Relaxed structures from a DFT study of Cl on C's site in C (Fd-3m)

They can include metastable forms and reference structures, such as a clean host or a free molecule. Learned potentials proposed many of the starting structures, and made any amorphous part.

A periodic cell (C255Cl, charge -1, net moment 2 μB), relaxed in HSE06:
256
Lattice="-7.0907 7.0907 7.0907 7.0907 -7.0907 7.0907 7.0907 7.0907 -7.0907" pbc="T T T"
C 6.203 6.205 -6.203
C 7.089 5.32 -5.319
C 5.317 7.091 -5.316
C 4.431 6.203 -4.431
C 5.317 5.315 -3.549
C 3.55 7.096 -3.545
C 4.43 4.428 -2.664
C 7.978 4.428 -2.666
C 2.669 6.216 -2.659
C 6.205 6.2 -2.666
C 4.435 7.978 -2.662
C 2.66 9.749 -2.66
C 3.54 1.773 -1.774
C 10.626 1.768 -1.754
C 5.318 3.532 -1.786
C 8.868 3.541 -1.776
C 1.785 3.561 -1.757
C 3.549 5.32 -1.776
C 7.093 5.306 -1.787
C 1.776 7.099 -1.771
C 5.32 7.086 -1.781
C 3.546 8.864 -1.776
C 2.654 0.891 -0.887
C 9.734 0.89 -0.864
C 4.43 2.654 -0.89
C 7.978 2.652 -0.89
C 2.667 4.438 -0.88
C 6.204 4.406 -0.912
C 0.891 6.224 -0.873
C 4.434 6.195 -0.899
C 7.982 6.191 -0.905
C 2.658 7.979 -0.892
C 6.207 7.967 -0.899
C 4.431 9.749 -0.892
C 0.919 2.679 -0.836
C 3.542 0.004 -0.004
C 7.089 -0.001 0.003
C 10.635 -0.004 0.01
C 1.789 1.781 0.022
C 5.317 1.769 -0.003
C 8.854 1.769 0.012
C 3.549 3.541 0.002
C 7.093 3.531 -0.012
C 0.007 3.572 0.034
C 1.776 5.326 0.008
C 5.321 5.277 -0.041
C 8.867 5.31 -0.008
C 0.002 7.105 0.013
C 3.544 7.088 -0.01
C 7.098 7.064 -0.034
C 1.764 8.867 -0.011
C 5.317 8.854 -0.011
C 6.201 6.135 0.817
C 2.656 -0.881 0.884
C 6.203 -0.885 0.887
C 9.747 -0.889 0.892
C 0.888 0.891 0.891
C 4.431 0.886 0.885
C 7.972 0.886 0.893
C 11.522 0.888 0.893
C -0.884 2.669 0.9
C 2.669 2.658 0.899
C 6.205 2.652 0.882
C 9.749 2.657 0.892
C 0.891 4.445 0.906
C 4.434 4.419 0.877
C 7.982 4.413 0.873
C -0.887 6.23 0.912
C 2.662 6.206 0.888
C 0.888 7.985 0.89
C 4.434 7.961 0.867
C 2.643 9.746 0.864
C -0.887 9.752 0.888
C 0.884 11.525 0.884
C 7.098 5.284 1.746
C 5.321 6.997 1.679
C 3.544 -1.763 1.769
C 7.087 -1.773 1.781
C 10.633 -1.777 1.776
C 1.771 0.003 1.773
C 5.317 0.001 1.773
C 8.861 0 1.776
C 0 1.776 1.778
C 3.55 1.773 1.778
C 7.088 1.77 1.774
C 10.637 1.772 1.776
C 1.776 3.547 1.781
C 5.32 3.537 1.768
C 8.867 3.537 1.772
C -1.771 3.551 1.781
C 0.002 5.331 1.787
C 3.544 5.308 1.77
C -1.773 7.104 1.786
C 1.777 7.095 1.777
C 0.001 8.868 1.776
C 3.535 8.868 1.754
C -1.775 10.633 1.777
C 1.769 10.64 1.769
C 6.324 7.718 2.401
C 4.277 9.903 2.507
C 6.207 4.419 2.649
C 4.434 6.185 2.643
C 8.01 6.155 2.639
C 6.201 -2.651 2.68
C 9.744 -2.66 2.664
C 2.643 -2.636 2.663
C 0.881 -0.88 2.658
C 4.431 -0.88 2.661
C 7.978 -0.882 2.664
C -0.887 0.887 2.66
C 2.66 0.888 2.66
C 6.204 0.887 2.66
C 9.75 0.887 2.661
C -2.656 2.658 2.663
C 0.886 2.66 2.663
C 4.435 2.656 2.66
C 7.977 2.656 2.659
C -0.886 4.437 2.666
C 2.658 4.426 2.662
C 9.76 4.42 2.66
C -2.66 6.209 2.664
C 0.888 6.208 2.667
C -0.887 7.984 2.666
C 2.666 7.979 2.662
C 0.888 9.751 2.658
C -0.887 11.521 2.658
C 3.535 -3.527 3.541
C 10.631 -3.547 3.546
C 1.764 -1.761 3.542
C -0.003 0.001 3.542
C 3.546 0.003 3.545
C 7.091 0.005 3.549
C -1.771 1.773 3.546
C 1.773 1.773 3.546
C 5.32 1.773 3.546
C 8.864 1.773 3.546
C -3.54 3.541 3.546
C -0.003 3.544 3.549
C 3.546 3.542 3.546
C 7.091 3.541 3.543
C -1.773 5.321 3.549
C 1.764 5.307 3.549
C 5.317 5.307 3.536
C 8.879 5.296 3.538
C 7.119 7.018 3.479
C 0.001 7.094 3.55
C -1.775 8.864 3.546
C 1.778 8.864 3.546
C 0.001 10.633 3.542
C 7.119 -3.473 3.612
C 5.317 -1.761 3.555
C 8.879 -1.751 3.554
C 3.535 7.072 3.551
C 9.744 -4.429 4.435
C 4.434 -2.639 4.448
C 2.658 -0.881 4.43
C 6.207 -0.873 4.442
C 0.886 0.886 4.428
C 4.435 0.89 4.431
C 7.977 0.89 4.432
C -0.887 2.658 4.431
C 2.66 2.658 4.431
C 6.204 2.658 4.431
C -2.66 4.433 4.432
C 0.881 4.426 4.433
C 4.431 4.426 4.431
C 7.978 4.428 4.428
C -0.887 6.206 4.434
C 2.643 6.182 4.428
C 6.201 6.197 4.411
C -2.663 7.979 4.43
C 0.888 7.976 4.433
C -0.887 9.744 4.426
C 2.666 9.748 4.43
C 8.01 -2.609 4.452
C 4.277 7.824 4.585
C 6.324 -4.173 4.691
C 3.544 -1.762 5.322
C 7.098 -1.739 5.345
C 1.776 -0.001 5.31
C 5.32 0.009 5.323
C 0 1.77 5.314
C 3.55 1.773 5.313
C 7.088 1.776 5.317
C -1.773 3.545 5.317
C 1.771 3.542 5.318
C 5.317 3.544 5.318
C 8.861 3.545 5.315
C -3.549 5.323 5.315
C -0.002 5.316 5.32
C 3.544 5.309 5.322
C 7.087 5.319 5.311
C -1.775 7.095 5.315
C 1.769 7.087 5.322
C 5.306 7.072 5.337
C 0.001 8.859 5.315
C 7.119 -5.252 5.391
C 5.321 -3.452 5.412
C 6.201 -6.183 6.212
C 4.434 -4.416 6.225
C 2.662 -2.66 6.204
C 4.434 -0.873 6.214
C 2.669 0.887 6.193
C 6.205 0.893 6.21
C 0.888 2.655 6.2
C 4.431 2.659 6.206
C 7.972 2.66 6.199
C -4.434 4.435 6.199
C -0.888 4.431 6.203
C 2.656 4.427 6.208
C 6.203 4.431 6.204
C -2.66 6.212 6.197
C 0.884 6.202 6.208
C 4.438 6.181 6.228
C -0.887 7.975 6.203
C 6.201 -2.589 6.274
C 7.087 -7.083 7.09
C 5.317 -5.308 7.102
C 3.544 -3.542 7.102
C 5.321 -1.731 7.132
C 3.549 0.004 7.089
C 1.789 1.765 7.069
C 5.317 1.776 7.094
C -3.546 3.549 7.081
C -0.004 3.538 7.092
C 3.542 3.542 7.095
C 7.089 3.547 7.089
C -5.322 5.322 7.087
C -1.774 5.331 7.078
C 1.769 5.314 7.095
C 5.316 5.305 7.104
C 0.919 0.866 7.928
C 4.434 -2.65 7.99
C 2.668 -0.893 7.971
C 4.43 0.891 7.982
C -0.89 2.638 7.97
C 2.654 2.655 7.978
C 0.879 4.426 7.983
C 4.43 4.424 7.985
C -2.653 4.455 7.954
C 1.785 -0.016 8.848
C 0.029 1.707 8.791
C -1.785 3.564 8.845
C 3.549 -1.774 8.868
C 3.54 1.773 8.865
C 1.757 3.537 8.872
C 2.653 0.884 9.747
C 0.86 2.642 9.768
C 4.428 2.657 9.752
C 3.54 0.002 10.636
Cl -1.357 1.773 10.636
C 1.76 1.773 10.636
C 2.654 -0.885 11.518
C 0.86 0.904 11.505
C 1.757 0.008 12.401
C 0.879 -0.88 13.289

A periodic cell (C255Cl, charge +1, net moment 2 μB), relaxed in DD-r2SCAN (17.3% exact exchange):
256
Lattice="-7.0916 7.0916 7.0916 7.0916 -7.0916 7.0916 7.0916 7.0916 -7.0916" pbc="T T T"
C 6.205 6.204 -6.202
C 7.09 5.318 -5.316
C 5.32 7.093 -5.318
C 6.204 4.432 -4.432
C 4.435 6.209 -4.433
C 6.204 7.977 -4.432
C 7.089 3.546 -3.546
C 5.318 5.318 -3.548
C 7.088 7.093 -3.546
C 2.661 2.659 -2.658
C 9.739 2.669 -2.656
C 4.431 4.428 -2.664
C 7.974 4.435 -2.659
C 6.203 6.204 -2.662
C 4.431 7.977 -2.662
C 2.662 9.746 -2.66
C 3.55 1.769 -1.77
C 10.623 1.784 -1.76
C 5.318 3.535 -1.784
C 8.857 3.551 -1.769
C 3.539 5.313 -1.783
C 7.086 5.317 -1.775
C 5.314 7.088 -1.78
C 3.542 8.861 -1.777
C 1.777 10.627 -1.767
C 2.679 0.883 -0.865
C 6.206 0.887 -0.887
C 9.747 0.888 -0.883
C 0.886 2.659 -0.883
C 4.432 2.654 -0.89
C 7.976 2.659 -0.885
C 2.655 4.429 -0.889
C 6.201 4.412 -0.905
C 4.421 6.195 -0.905
C 7.973 6.206 -0.884
C 2.637 7.975 -0.907
C 6.201 7.978 -0.893
C 0.884 9.746 -0.882
C 4.43 9.751 -0.889
C 0.003 -0.003 0.008
C 3.556 0.001 0.012
C 7.093 0.004 -0.002
C 10.64 0.003 -0.001
C 1.774 1.769 0.005
C 5.319 1.771 0
C 8.862 1.774 0.002
C -0.004 3.547 0.004
C 3.539 3.535 -0.005
C 7.089 3.541 -0.002
C 1.761 5.313 -0.005
C 5.313 5.279 -0.037
C 8.859 5.321 0.005
C 3.503 7.088 -0.041
C 7.077 7.093 -0.002
C 1.767 8.861 -0.002
C 5.317 8.86 -0.009
C -0.001 10.626 0.012
C 4.386 7.954 0.842
C 2.661 -0.884 0.892
C 6.206 -0.88 0.885
C 9.755 -0.88 0.884
C 0.886 0.886 0.89
C 4.436 0.886 0.892
C 7.978 0.888 0.886
C 11.524 0.888 0.888
C -0.888 2.66 0.889
C 2.654 2.654 0.888
C 6.204 2.656 0.886
C 9.749 2.659 0.888
C 0.88 4.428 0.887
C 4.422 4.411 0.878
C 7.975 4.429 0.889
C -0.889 6.209 0.891
C 2.639 6.195 0.877
C 6.184 6.161 0.85
C 0.882 7.977 0.887
C -0.887 9.746 0.892
C 2.655 9.751 0.886
C 0.885 11.52 0.892
C 5.088 6.858 1.544
C 3.542 -1.765 1.776
C 7.094 -1.76 1.77
C 10.645 -1.764 1.772
C 1.771 0.001 1.776
C 5.32 0.004 1.776
C 8.866 0.004 1.771
C -0.003 1.771 1.775
C 3.544 1.771 1.775
C 7.091 1.772 1.773
C 10.638 1.773 1.773
C -1.774 3.546 1.775
C 1.761 3.535 1.773
C 5.315 3.537 1.771
C 8.866 3.541 1.775
C -0.004 5.318 1.773
C 3.507 5.279 1.769
C 7.085 5.309 1.779
C -1.774 7.093 1.775
C 1.765 7.088 1.769
C -0.003 8.862 1.776
C 3.535 8.86 1.773
C -1.773 10.637 1.774
C 1.768 10.638 1.776
C 4.394 6.161 2.64
C 2.644 -2.642 2.661
C 6.204 -2.64 2.66
C 9.764 -2.642 2.658
C 0.882 -0.883 2.661
C 4.43 -0.88 2.662
C 7.978 -0.88 2.658
C 2.657 0.887 2.661
C 6.204 0.888 2.66
C 9.751 0.887 2.658
C -2.655 2.654 2.66
C 0.88 2.654 2.659
C 4.43 2.656 2.66
C 7.978 2.656 2.66
C -0.888 4.432 2.66
C 2.639 4.412 2.657
C 6.204 4.422 2.66
C 9.769 4.412 2.662
C -2.658 6.204 2.661
C 0.883 6.204 2.659
C 8.014 6.161 2.68
C -0.888 7.977 2.66
C 2.651 7.978 2.657
C -2.658 9.751 2.659
C 0.883 9.751 2.66
C 7.093 -3.518 3.549
C 1.763 -1.764 3.548
C 5.314 -1.76 3.55
C 8.866 -1.765 3.543
C 3.542 0.004 3.549
C 7.088 0.004 3.544
C 10.637 0.001 3.543
C -1.772 1.771 3.545
C 1.77 1.773 3.546
C 5.317 1.772 3.547
C 8.864 1.771 3.545
C -3.536 3.535 3.546
C -0.002 3.546 3.545
C 3.542 3.541 3.545
C 7.093 3.537 3.549
C -1.772 5.318 3.546
C 1.769 5.317 3.542
C 5.323 5.309 3.541
C -0.002 7.093 3.544
C 3.542 7.093 3.533
C -1.772 8.862 3.544
C 1.767 8.867 3.546
C -3.544 10.638 3.543
C 3.515 -3.51 3.552
C 8.901 5.279 3.55
C -3.54 7.088 3.55
C 7.32 6.858 3.776
C 4.423 -2.639 4.441
C 7.98 -2.648 4.436
C 2.653 -0.88 4.435
C 6.202 -0.88 4.434
C 9.747 -0.884 4.427
C 0.884 0.888 4.432
C 4.43 0.888 4.433
C 7.972 0.886 4.428
C -0.887 2.66 4.431
C 2.659 2.659 4.431
C 6.204 2.656 4.434
C -2.655 4.428 4.433
C 0.885 4.435 4.429
C 4.433 4.429 4.431
C 7.986 4.411 4.442
C -4.414 6.195 4.442
C -0.886 6.209 4.429
C 2.66 6.206 4.429
C -2.657 7.977 4.433
C 0.885 7.979 4.431
C 4.416 7.984 4.448
C -0.888 9.746 4.427
C 6.201 -4.378 4.477
C 6.224 6.161 4.469
C 7.091 -5.323 5.329
C 5.312 -3.51 5.349
C 8.862 -3.547 5.318
C 3.538 -1.762 5.325
C 7.087 -1.765 5.322
C 1.768 0.003 5.321
C 5.315 0.004 5.322
C 8.852 0.001 5.308
C -0.001 1.775 5.315
C 3.546 1.774 5.318
C 7.089 1.771 5.32
C -1.771 3.547 5.316
C 5.319 3.541 5.322
C 1.775 3.551 5.313
C -3.536 5.313 5.324
C 0 5.328 5.311
C 3.549 5.321 5.315
C -1.771 7.093 5.319
C 1.773 7.095 5.315
C 5.331 7.093 5.322
C -0.001 8.864 5.318
C 7.095 5.279 5.357
C -5.279 7.088 5.36
C 6.207 -6.205 6.212
C 4.428 -4.423 6.217
C 2.654 -2.655 6.209
C 6.202 -2.642 6.22
C 4.429 -0.88 6.21
C 7.971 -0.885 6.203
C 2.661 0.888 6.202
C 6.202 0.887 6.207
C 0.888 2.669 6.195
C 4.432 2.659 6.205
C -4.43 4.429 6.209
C -0.886 4.449 6.191
C 2.662 4.437 6.202
C 6.207 4.412 6.225
C -6.197 6.195 6.225
C -2.655 6.207 6.208
C 0.888 6.211 6.201
C 4.435 6.206 6.204
C 5.317 -5.316 7.096
C 3.541 -3.541 7.098
C 5.316 -1.764 7.101
C 3.543 0.003 7.096
C 7.087 0.001 7.093
C 1.785 1.784 7.079
C 5.318 1.773 7.094
C -3.546 3.545 7.093
C 0.004 3.581 7.062
C 3.551 3.551 7.088
C -5.315 5.313 7.103
C -1.771 5.327 7.09
C 1.778 5.33 7.086
C 5.322 5.317 7.095
C -0.885 2.713 7.935
C 4.431 -2.656 7.982
C 2.656 -0.886 7.982
C 0.9 0.892 7.963
C 4.432 0.888 7.98
C 2.669 2.669 7.976
C -2.664 4.444 7.976
C 4.434 4.435 7.979
C 0.893 4.453 7.971
C 0.109 1.939 8.755
C 3.547 -1.775 8.869
C 1.774 0.001 8.878
C 3.549 1.775 8.865
C -1.777 3.573 8.863
C 1.801 3.581 8.86
C 0.929 2.713 9.748
C 2.665 0.887 9.754
Cl -0.888 1.027 9.751
C -2.704 2.713 9.754
C 1.781 1.768 10.638
C -1.884 1.939 10.748
C 0.93 0.863 11.569

A periodic cell (C255Cl, net moment 3 μB), relaxed in DD-r2SCAN (17.3% exact exchange):
256
Lattice="-7.0916 7.0916 7.0916 7.0916 -7.0916 7.0916 7.0916 7.0916 -7.0916" pbc="T T T"
C 6.201 6.204 -6.202
C 7.087 5.322 -5.319
C 5.316 7.091 -5.316
C 6.203 4.432 -4.432
C 4.431 6.205 -4.43
C 6.202 7.979 -4.43
C 3.545 3.546 -3.544
C 5.317 5.318 -3.547
C 3.549 7.096 -3.545
C 7.087 7.095 -3.547
C 2.662 2.662 -2.656
C 4.432 4.431 -2.661
C 7.975 4.432 -2.664
C 2.668 6.216 -2.659
C 6.204 6.203 -2.663
C 4.433 7.98 -2.661
C 3.545 1.774 -1.773
C 5.318 3.539 -1.779
C 8.864 3.543 -1.775
C 1.789 3.558 -1.76
C 3.549 5.322 -1.774
C 7.091 5.312 -1.781
C 1.775 7.098 -1.772
C 5.319 7.09 -1.778
C 3.544 8.865 -1.776
C 10.609 1.761 -1.745
C 2.659 0.89 -0.886
C 6.203 0.886 -0.887
C 9.722 0.887 -0.856
C 4.432 2.658 -0.887
C 7.975 2.655 -0.887
C 2.668 4.439 -0.88
C 6.204 4.418 -0.9
C 9.752 4.43 -0.889
C 0.89 6.218 -0.878
C 4.434 6.202 -0.893
C 7.982 6.197 -0.899
C 2.657 7.981 -0.89
C 6.206 7.973 -0.895
C 4.429 9.752 -0.893
C 2.654 11.528 -0.894
C 0.921 2.671 -0.844
C 3.543 0.004 -0.004
C 7.087 0 0.004
C 10.63 -0.007 0.015
C 1.789 1.778 0.02
C 5.317 1.772 -0.001
C 8.848 1.769 0.016
C 3.549 3.545 0.004
C 7.091 3.538 -0.006
C 10.636 3.546 0.005
C 0.007 3.561 0.025
C 1.776 5.325 0.006
C 5.321 5.294 -0.024
C 8.867 5.313 -0.005
C -0.001 7.1 0.007
C 3.544 7.092 -0.004
C 7.099 7.076 -0.024
C 1.757 8.868 -0.015
C 5.316 8.861 -0.009
C 6.207 6.159 0.841
C 2.654 -0.879 0.883
C 6.201 -0.883 0.886
C 9.745 -0.891 0.895
C 0.886 0.89 0.891
C 4.431 0.888 0.886
C 7.968 0.886 0.895
C 11.52 0.885 0.894
C -0.885 2.664 0.896
C 2.668 2.66 0.898
C 6.204 2.655 0.885
C 9.748 2.656 0.891
C 0.89 4.441 0.9
C 4.434 4.426 0.884
C 7.982 4.419 0.878
C -0.887 6.22 0.901
C 2.66 6.208 0.89
C 0.883 7.983 0.888
C 4.433 7.975 0.874
C 2.63 9.75 0.857
C 0.878 11.528 0.883
C 5.323 7.03 1.712
C 3.517 8.877 1.746
C 3.539 -1.758 1.767
C 7.088 -1.772 1.777
C 10.635 -1.777 1.778
C 1.769 0.004 1.773
C 5.316 0.002 1.773
C 8.86 0 1.778
C -0.001 1.775 1.777
C 3.549 1.774 1.778
C 7.087 1.771 1.777
C 10.636 1.772 1.777
C -1.773 3.548 1.778
C 1.775 3.546 1.78
C 5.319 3.541 1.771
C 8.867 3.539 1.773
C -0.001 5.325 1.782
C 3.544 5.314 1.773
C 7.099 5.295 1.758
C -1.773 7.099 1.78
C 1.772 7.094 1.776
C -0.002 8.867 1.774
C -1.776 10.633 1.778
C 1.76 10.644 1.767
C 6.349 7.771 2.453
C 4.236 9.941 2.47
C 8.013 6.163 2.648
C 6.199 -2.651 2.671
C 9.75 -2.659 2.664
C 2.63 -2.629 2.66
C 0.877 -0.878 2.659
C 4.429 -0.88 2.658
C 7.978 -0.882 2.663
C 2.658 0.888 2.66
C 6.202 0.888 2.661
C 9.75 0.887 2.662
C -2.659 2.658 2.662
C 0.885 2.659 2.663
C 4.433 2.657 2.661
C 7.977 2.657 2.66
C -0.888 4.434 2.664
C 2.657 4.428 2.663
C 6.206 4.423 2.655
C 9.76 4.421 2.66
C -2.659 6.206 2.661
C 0.883 6.206 2.664
C 4.433 6.192 2.657
C -0.889 7.981 2.663
C 2.657 7.982 2.664
C -2.661 9.749 2.662
C 0.882 9.753 2.658
C 3.517 -3.518 3.534
C 1.757 -1.757 3.543
C 3.544 0.003 3.545
C 7.091 0.004 3.548
C -1.774 1.773 3.546
C 1.772 1.773 3.546
C 5.318 1.773 3.546
C 8.863 1.773 3.546
C -3.543 3.541 3.545
C -0.005 3.542 3.548
C 3.544 3.543 3.547
C 7.091 3.542 3.545
C -1.774 5.32 3.548
C 1.757 5.303 3.55
C 5.316 5.309 3.542
C 8.88 5.299 3.541
C 7.13 7.031 3.508
C -3.546 7.092 3.545
C -0.002 7.093 3.548
C -1.775 8.864 3.546
C 1.77 8.864 3.546
C -0.002 10.636 3.544
C 7.13 -3.486 3.585
C 5.316 -1.763 3.55
C 8.88 -1.754 3.551
C 3.517 7.064 3.559
C 4.433 -2.647 4.435
C 8.013 -2.617 4.445
C 2.657 -0.882 4.43
C 6.206 -0.877 4.438
C 0.885 0.886 4.43
C 4.433 0.889 4.431
C 7.977 0.889 4.433
C -0.889 2.658 4.431
C 2.658 2.657 4.432
C 6.202 2.658 4.431
C 9.75 2.659 4.431
C -2.661 4.433 4.431
C 0.877 4.424 4.433
C 4.429 4.425 4.434
C 7.978 4.428 4.429
C -0.889 6.206 4.433
C 2.63 6.175 4.432
C 6.199 6.196 4.422
C -2.661 7.98 4.431
C 0.882 7.976 4.435
C -0.889 9.748 4.43
C 2.657 9.747 4.429
C 6.348 -4.225 4.64
C 4.236 7.788 4.623
C 3.544 -1.768 5.319
C 7.099 -1.749 5.334
C 1.775 0 5.313
C 5.319 0.005 5.321
C -0.001 1.771 5.315
C 3.549 1.772 5.315
C 7.087 1.775 5.316
C -1.775 3.546 5.317
C 1.769 3.541 5.319
C 5.316 3.543 5.319
C 8.86 3.546 5.315
C -3.548 5.323 5.315
C -0.005 5.316 5.32
C 3.539 5.304 5.326
C 7.088 5.318 5.316
C -1.776 7.096 5.315
C 1.76 7.085 5.326
C -0.002 8.862 5.318
C 7.13 -5.28 5.379
C 5.323 -3.485 5.38
C 5.297 7.06 5.351
C 6.199 -6.194 6.214
C 4.433 -4.43 6.218
C 4.434 -0.88 6.209
C 2.668 0.886 6.195
C 6.204 0.89 6.207
C 0.886 2.656 6.202
C 4.431 2.658 6.206
C 7.968 2.66 6.197
C -0.891 4.433 6.203
C 2.654 4.424 6.21
C 6.201 4.429 6.206
C -2.661 6.215 6.196
C 0.878 6.201 6.21
C 4.432 6.173 6.238
C 7.972 6.209 6.202
C 6.207 -2.613 6.252
C 7.088 -7.088 7.093
C 5.316 -5.315 7.102
C 5.321 -1.749 7.116
C 3.549 0.001 7.089
C 1.789 1.768 7.073
C 5.317 1.774 7.093
C -0.004 3.542 7.091
C 3.543 3.541 7.096
C 7.087 3.546 7.089
C -3.553 3.552 7.078
C -5.324 5.323 7.088
C -1.777 5.336 7.075
C 1.768 5.315 7.096
C 5.314 5.302 7.109
C 0.922 0.875 7.936
C -2.66 4.464 7.946
C 4.434 -2.656 7.985
C 2.668 -0.893 7.972
C 4.432 0.888 7.98
C -0.893 2.648 7.97
C 2.659 2.655 7.978
C 6.203 2.66 7.979
C 0.88 4.428 7.983
C 4.43 4.423 7.988
C 0.039 1.734 8.805
C -1.795 3.578 8.833
C 3.549 -1.776 8.866
C 1.789 -0.012 8.853
C 3.545 1.772 8.865
C 1.767 3.542 8.869
C 2.662 0.883 9.748
C 0.883 2.65 9.761
Cl -1.493 1.773 10.638
C 1.774 1.773 10.638
C 2.659 -0.887 11.52
C 0.883 0.896 11.515
C 1.767 0.004 12.407
